Relaxed structures from a DFT study of the aqueous cleavage of the Si-Ge bond of Si(GeH3)2F-GeH3 (a cluster model of SiGe) by HF; 3 further explicit waters

They can include metastable forms and fragments. Learned potentials proposed many of the starting structures.

The reactants' complex (2 F, 3 Ge, 16 H, 3 O and 1 Si atoms, singlet), relaxed in B3LYP-D4 in a continuum of water:
25
pbc="F F F"
F 0.786 -2.555 -2.413
Si 0.184 -1.505 -1.262
Ge 2.124 -0.263 -0.589
Ge -0.706 -2.945 0.435
Ge -1.444 -0.2 -2.442
F 0.896 3.294 1.847
O 0.714 0.665 2.789
O -0.926 0.246 0.655
O -0.651 2.832 0.046
H 2.632 -0.717 0.796
H 1.852 1.251 -0.532
H 3.256 -0.511 -1.611
H -0.492 -4.426 0.047
H -2.219 -2.715 0.627
H -0.007 -2.698 1.788
H -1.64 -0.762 -3.869
H -0.99 1.268 -2.568
H -2.81 -0.223 -1.727
H -0.832 1.859 0.173
H 1.543 0.199 2.593
H 0.897 1.601 2.566
H -1.813 -0.025 0.936
H -0.382 0.293 1.483
H 0.262 3.134 1.06
H -0.234 2.905 -0.828

The products' complex (2 F, 3 Ge, 16 H, 3 O and 1 Si atoms, singlet), relaxed in B3LYP-D4 in a continuum of water:
25
pbc="F F F"
F 2.855 -0.642 0.696
Si 1.581 -1.118 -0.237
Ge -0.087 -1.809 1.336
Ge 1.343 0.647 -1.838
Ge 1.267 2.126 2.275
F 2.247 -2.434 -0.94
O -2.694 -0.514 -1.672
O -0.383 -1.972 -1.861
O -2.293 1.524 0.156
H -0.432 -3.292 1.093
H -1.365 -0.971 1.188
H 0.444 -1.654 2.777
H 2.278 1.819 -1.474
H -0.103 1.164 -1.879
H 1.728 0.124 -3.236
H 1.591 1.129 3.4
H 0.385 3.263 2.82
H 2.568 2.704 1.694
H -1.453 1.342 0.61
H 0.505 1.392 1.158
H -3.435 -1.034 -1.323
H -2.564 0.213 -1.016
H -0.599 -2.894 -1.656
H -1.239 -1.482 -1.773
H -2.143 2.368 -0.298

An intermediate (2 F, 3 Ge, 16 H, 3 O and 1 Si atoms, singlet), relaxed in B3LYP-D4 in a continuum of water:
25
pbc="F F F"
F -0.355 3.043 0.726
Si -0.06 1.329 0.945
Ge 1.334 1.195 -1.004
Ge 0.98 1.55 3.089
Ge -2.405 0.846 0.818
F 0.26 -0.581 1.201
O 1.91 -2.66 -1.834
O -1.766 -1.058 -2.313
O -0.291 -2.239 -0.559
H 2.469 0.152 -0.864
H 2.007 2.553 -1.325
H 0.541 0.804 -2.277
H 0.212 0.752 4.172
H 1.071 3.013 3.586
H 2.422 0.986 3.079
H -3.191 1.658 1.878
H -2.766 -0.643 1.027
H -2.992 1.261 -0.555
H -0.076 -1.563 0.184
H 2.432 -1.843 -1.75
H 2.468 -3.356 -1.449
H -2.604 -0.734 -1.943
H -1.277 -0.252 -2.553
H 0.585 -2.438 -1.048
H -0.908 -1.774 -1.23
